Relaxed structures: MgCu4P2

In MgCu4P2, every Cu atom was replaced by Li, Ag or Au. Each began in the structure of MgCu4P2, and the atoms and the lattice relaxed within its symmetry.

MgCu4P2 (P42/mnm), relaxed in r2SCAN (VASP):
{"group": "P4_2/mnm", "cell": {"a": 7.135, "c": 3.723}, "sites": [["Cu", "8i", 0.0759, 0.3269, 0.5], ["Mg", "2a", 0, 0, 0], ["P", "4f", 0.2266, 0.7734, 0.5]]}

MgCu4P2 (P42/mnm), relaxed in PBEsol (VASP):
{"group": "P4_2/mnm", "cell": {"a": 7.108, "c": 3.696}, "sites": [["Cu", "8i", 0.0783, 0.3295, 0.5], ["Mg", "2a", 0, 0, 0], ["P", "4f", 0.224, 0.776, 0.5]]}

MgLi4P2 (P42/mnm), unstable to distortion according to a learned potential, relaxed in PBEsol (VASP):
{"group": "P4_2/mnm", "cell": {"a": 7.007, "c": 4.175}, "sites": [["Li", "8i", 0.1028, 0.3447, 0.5], ["Mg", "2a", 0, 0, 0], ["P", "4f", 0.2283, 0.7717, 0.5]]}

MgAg4P2 (P42/mnm), unstable to distortion according to a learned potential, relaxed in PBEsol (VASP):
{"group": "P4_2/mnm", "cell": {"a": 7.687, "c": 4.216}, "sites": [["Ag", "8i", 0.0534, 0.3136, 0.5], ["Mg", "2a", 0, 0, 0], ["P", "4f", 0.2355, 0.2355, 0]]}
